Relaxed point defects in InNaSe2 (R-3m)

Each is one defect in a periodic cell, named by the atoms that it adds and removes. Nearby atoms may have rearranged, and its site needn't be the most stable one. Unless it was free, the lattice is the bulk crystal's, which may come from another functional.

As in place of one Se atom (AsIn12Na12Se23, charge +1), relaxed in r2SCAN+rVV10:
48
Lattice="-7.9555 2.2966 -6.9057 -1.9889 -8.038 -6.9057 -9.9444 1.1483 6.9057" pbc="T T T"
Na -9.714 -3.313 -10.719
Se -11.423 -2.761 -8.597
Se -6.022 -5.728 -8.485
As -10.217 -5.037 -8.48
Se -7.797 -2.15 -8.435
In -15.912 -4.611 -6.97
In -8.052 -4.472 -6.937
In -9.863 -1.196 -6.873
In -14.076 -1.083 -6.748
In -11.948 -4.722 -6.535
Se -17.87 -3.453 -5.458
Se -11.99 -0.06 -5.462
Se -8.066 -6.873 -5.449
Se -4.018 -6.895 -5.442
Se -13.946 -3.456 -5.355
Se -6.015 -3.478 -5.375
Se -7.972 0.055 -5.337
Se -9.952 -3.35 -5.158
Na -3.982 -2.304 -3.499
Na -7.916 -2.238 -3.453
Na -9.948 1.238 -3.468
Na -5.991 1.207 -3.479
Na -13.992 -5.759 -3.386
Na -9.911 -5.718 -3.436
Na -5.872 -5.749 -3.443
Na -15.909 -2.363 -3.391
Na -11.946 -2.23 -3.414
Na -13.908 1.176 -3.441
Se -11.925 -4.572 -1.594
Se -7.823 -4.527 -1.555
Se -2.034 -1.206 -1.556
Se -13.904 -1.12 -1.579
Se -15.891 2.338 -1.583
Se -5.988 -1.13 -1.524
Se -9.833 -1.015 -1.508
Se -11.924 2.313 -1.496
In -13.978 -3.421 -0.051
In -9.978 -3.448 -0.076
In -3.992 0.022 -0.061
In -15.866 0.048 0.026
In -11.972 0.023 -0.033
In -8.01 -0.168 0.241
Se -11.966 -2.268 1.45
Se -13.943 1.152 1.561
Se -8.066 -2.391 1.68
Se -10.015 1.034 1.704
Na -10.016 -1.153 3.533
In -9.957 1.128 6.851

As in place of one Se atom (AsIn12Na12Se23, charge +3), loosely relaxed in r2SCAN+rVV10:
48
Lattice="-7.9555 2.2966 -6.9057 -1.9889 -8.038 -6.9057 -9.9444 1.1483 6.9057" pbc="T T T"
Na -9.891 -3.369 -10.557
Se -11.956 -2.296 -8.611
Se -5.984 -5.725 -8.451
As -11.714 -4.708 -8.509
Se -8.03 -2.433 -8.412
In -15.926 -4.582 -6.884
In -13.925 -1.208 -6.88
In -9.88 -1.135 -6.852
In -7.7 -4.469 -6.732
In -11.823 -4.659 -5.964
Se -8.089 -6.828 -5.532
Se -3.996 -6.894 -5.445
Se -17.919 -3.502 -5.366
Se -11.959 -0.059 -5.425
Se -7.883 -0.003 -5.384
Se -13.968 -3.459 -5.251
Se -5.813 -3.368 -5.321
Se -9.769 -3.356 -5.174
Na -9.968 1.062 -3.669
Na -6.055 -5.689 -3.623
Na -13.95 1.101 -3.557
Na -3.843 -2.221 -3.53
Na -5.826 1.074 -3.531
Na -13.964 -5.814 -3.361
Na -9.856 -5.812 -3.369
Na -15.944 -2.352 -3.378
Na -11.892 -2.223 -3.375
Na -7.809 -2.241 -3.39
Se -11.936 2.367 -1.765
Se -11.887 -4.609 -1.619
Se -1.948 -1.224 -1.556
Se -13.883 -1.118 -1.585
Se -9.832 -1.006 -1.559
Se -15.835 2.263 -1.585
Se -7.908 -4.599 -1.513
Se -5.925 -1.142 -1.54
In -13.846 -3.451 -0.069
In -9.95 -3.51 -0.038
In -15.84 0.027 -0.027
In -11.899 -0.044 -0.036
In -3.938 -0.014 -0.049
In -7.936 -0.282 0.143
Se -11.872 -2.32 1.463
Se -13.815 1.163 1.466
Se -7.966 -2.448 1.604
Se -9.944 0.939 1.671
Na -9.915 -1.275 3.547
In -9.913 1.127 6.863

As in place of one Se atom (AsIn12Na12Se23, charge +2, atomic moments summing to 0.5 μB), loosely relaxed in r2SCAN+rVV10:
48
Lattice="-7.9555 2.2966 -6.9057 -1.9889 -8.038 -6.9057 -9.9444 1.1483 6.9057" pbc="T T T"
Na -9.829 -3.378 -10.52
As -11.825 -4.57 -8.652
Se -11.766 -2.054 -8.558
Se -6.03 -5.708 -8.445
Se -7.958 -2.367 -8.392
In -15.886 -4.621 -6.939
In -13.871 -1.179 -6.927
In -9.887 -1.068 -6.845
In -7.73 -4.44 -6.719
In -11.821 -4.633 -6.142
Se -3.985 -6.858 -5.456
Se -8.073 -6.811 -5.492
Se -17.886 -3.481 -5.398
Se -11.977 0.018 -5.385
Se -7.913 0.028 -5.362
Se -13.953 -3.444 -5.292
Se -5.831 -3.381 -5.27
Se -9.794 -3.35 -5.197
Na -6.026 -5.747 -3.559
Na -9.969 1.079 -3.608
Na -3.846 -2.167 -3.52
Na -14.01 1.093 -3.536
Na -5.866 1.118 -3.51
Na -9.885 -5.779 -3.38
Na -13.951 -5.744 -3.391
Na -15.93 -2.334 -3.395
Na -7.829 -2.253 -3.393
Na -11.913 -2.202 -3.403
Se -12.059 2.106 -1.704
Se -11.877 -4.574 -1.622
Se -13.912 -1.177 -1.556
Se -9.827 -1.067 -1.554
Se -1.933 -1.111 -1.56
Se -15.884 2.27 -1.575
Se -7.855 -4.622 -1.546
Se -5.964 -1.086 -1.54
In -11.896 -6.872 -0.051
In -9.927 -3.487 -0.059
In -13.863 -3.442 -0.052
In -15.849 0.027 -0.005
In -11.921 -0.048 -0.029
In -3.947 0.013 -0.045
In -7.944 -0.243 0.14
Se -11.869 -2.305 1.482
Se -13.864 1.168 1.513
Se -7.954 -2.438 1.577
Se -9.929 0.988 1.641
Na -9.938 -1.239 3.524

As in place of one Se atom (AsIn23Na23Se45, charge -1), relaxed in r2SCAN+rVV10:
92
Lattice="-11.9333 2.2966 -6.9057 0 -2.2966 -13.8113 -9.9444 -10.3346 0" pbc="T T T"
Se -19.888 -9.182 -19.158
Se -11.933 -2.295 -19.156
Na -17.909 -8.047 -17.238
Na -13.934 -8.04 -17.247
Na -15.928 -4.59 -17.245
Na -11.941 -4.578 -17.233
Na -9.946 -1.151 -17.239
Se -17.855 -10.367 -15.368
Se -15.915 -6.901 -15.353
Se -11.934 -6.896 -15.35
Se -13.96 -3.472 -15.359
Se -9.907 -3.473 -15.356
Se -13.911 -10.334 -15.346
Se -7.95 -6.906 -15.342
Se -5.957 -3.453 -15.331
As -11.927 -0.001 -15.307
In -19.959 -9.23 -13.822
In -15.927 -9.193 -13.808
In -11.937 -9.183 -13.796
In -7.957 -9.185 -13.796
In -17.918 -5.746 -13.805
In -13.929 -5.731 -13.806
In -9.947 -5.732 -13.805
In -5.967 -5.744 -13.793
In -7.968 -2.287 -13.787
In -3.978 -2.294 -13.797
In -0.002 -2.295 -13.796
In -11.937 -2.213 -13.821
Se -17.945 -8.065 -12.29
Se -13.932 -8.032 -12.259
Se -15.933 -4.611 -12.251
Se -11.937 -4.555 -12.291
Se -11.933 -11.479 -12.248
Se -9.951 -8.03 -12.25
Se -5.97 -8.046 -12.244
Se -7.944 -4.603 -12.249
Se -3.975 -4.59 -12.245
Se -13.985 -1.182 -12.17
Se -9.89 -1.188 -12.17
Se -5.951 -1.149 -12.249
Na -15.94 -6.899 -10.362
Na -11.938 -6.864 -10.361
Na -11.939 -0.001 -10.375
Na -13.912 -10.328 -10.34
Na -9.942 -10.334 -10.333
Na -19.888 -6.884 -10.343
Na -7.957 -6.875 -10.334
Na -13.927 -3.458 -10.343
Na -9.946 -3.461 -10.342
Na -5.977 -3.438 -10.338
Na -1.981 -3.444 -10.329
Na -7.948 -0.002 -10.343
Se -11.938 -9.135 -8.457
Se -7.956 -9.143 -8.457
Se -4.016 -2.307 -8.457
Se -15.918 -9.184 -8.446
Se -17.898 -5.745 -8.439
Se -13.937 -5.734 -8.442
Se -9.954 -5.732 -8.427
Se -5.968 -5.73 -8.425
Se -15.916 -2.298 -8.43
Se -11.943 -2.295 -8.439
Se -7.971 -2.295 -8.429
Se -9.947 1.147 -8.434
In -9.946 -8.051 -6.88
In -17.898 -8.039 -6.893
In -13.915 -8.042 -6.903
In -15.912 -4.596 -6.887
In -11.94 -4.59 -6.891
In -7.963 -4.592 -6.883
In -3.971 -4.584 -6.882
In -9.95 -1.152 -6.889
In -5.96 -1.158 -6.898
In -1.917 -1.191 -6.923
In -13.924 -1.149 -6.889
Se -3.947 -0.015 -5.39
Se -9.956 -10.27 -5.268
Se -15.911 -6.897 -5.348
Se -11.947 -6.872 -5.345
Se -7.964 -6.872 -5.334
Se -13.93 -3.441 -5.339
Se -9.959 -3.437 -5.332
Se -5.985 -3.444 -5.333
Se -7.953 0.004 -5.349
Na -5.94 1.12 -3.452
Na -11.944 -9.175 -3.441
Na -9.952 -5.741 -3.441
Na -5.959 -5.742 -3.442
Na -7.951 -2.299 -3.433
Na -3.987 -2.288 -3.44
Se -9.941 -8.034 -1.525
Se -1.986 -1.151 -1.53

As in place of one Se atom (AsIn23Na23Se45, atomic moments summing to 0.6 μB), relaxed in r2SCAN+rVV10:
92
Lattice="-11.9333 2.2966 -6.9057 0 -2.2966 -13.8113 -9.9444 -10.3346 0" pbc="T T T"
In -21.874 -10.331 -20.704
Se -19.874 -9.174 -19.174
Se -11.927 -2.292 -19.168
Na -17.902 -8.039 -17.251
Na -15.914 -4.588 -17.253
Na -9.911 -1.128 -17.3
Na -13.925 -8.038 -17.247
Na -11.939 -4.565 -17.242
Na -5.955 -1.154 -17.245
Se -17.858 -10.348 -15.362
Se -15.907 -6.889 -15.353
Se -7.961 -6.872 -15.351
Se -13.906 -10.33 -15.336
Se -11.928 -6.875 -15.348
Se -13.937 -3.438 -15.322
Se -9.972 -3.383 -15.342
Se -5.971 -3.442 -15.334
As -11.901 0.007 -15.305
In -19.927 -9.181 -13.831
In -15.912 -9.187 -13.803
In -11.93 -9.176 -13.795
In -7.953 -9.172 -13.804
In -17.906 -5.737 -13.805
In -13.929 -5.746 -13.8
In -9.946 -5.721 -13.81
In -5.969 -5.732 -13.793
In -7.964 -2.275 -13.793
In -3.982 -2.291 -13.791
In -11.984 -2.289 -13.707
Se -11.927 -11.476 -12.252
Se -17.93 -8.054 -12.283
Se -9.945 -8.013 -12.26
Se -5.969 -8.033 -12.254
Se -7.962 -4.582 -12.26
Se -13.927 -8.031 -12.249
Se -15.92 -4.609 -12.244
Se -11.938 -4.597 -12.241
Se -3.972 -4.586 -12.248
Se -9.936 -1.165 -12.21
Se -5.966 -1.139 -12.241
Se -13.979 -1.19 -12.133
Na -9.899 -10.301 -10.395
Na -13.896 -10.339 -10.345
Na -19.878 -6.884 -10.329
Na -15.926 -6.9 -10.347
Na -11.921 -6.921 -10.331
Na -7.951 -6.87 -10.341
Na -13.931 -3.484 -10.308
Na -9.94 -3.458 -10.335
Na -5.963 -3.432 -10.338
Na -1.975 -3.448 -10.349
Na -11.932 0.009 -10.332
Na -7.952 0.007 -10.34
Se -7.943 -9.136 -8.461
Se -15.891 -9.194 -8.442
Se -11.881 -9.247 -8.434
Se -13.914 -5.771 -8.436
Se -17.893 -5.738 -8.436
Se -9.946 -5.744 -8.43
Se -5.965 -5.73 -8.434
Se -15.915 -2.308 -8.418
Se -11.931 -2.299 -8.433
Se -7.95 -2.298 -8.438
Se -3.954 -2.306 -8.421
Se -9.937 1.15 -8.431
In -13.905 -8.058 -6.892
In -9.933 -8.051 -6.879
In -17.885 -8.037 -6.9
In -15.903 -4.602 -6.881
In -11.928 -4.598 -6.891
In -7.962 -4.598 -6.885
In -3.996 -4.593 -6.87
In -9.94 -1.151 -6.894
In -5.955 -1.16 -6.897
In -13.918 -1.148 -6.891
In -1.95 -1.204 -6.795
Se -7.939 0.004 -5.356
Se -9.942 -10.288 -5.266
Se -15.901 -6.899 -5.347
Se -11.937 -6.894 -5.35
Se -7.956 -6.885 -5.333
Se -13.917 -3.443 -5.344
Se -9.949 -3.438 -5.34
Se -5.984 -3.441 -5.331
Se -3.964 -0.013 -5.343
Na -11.932 -9.172 -3.42
Na -9.949 -5.739 -3.444
Na -5.961 -5.743 -3.44
Na -7.974 -2.269 -3.436
Na -4.006 -2.301 -3.399
Se -9.938 -8.03 -1.522
Se -1.991 -1.145 -1.521
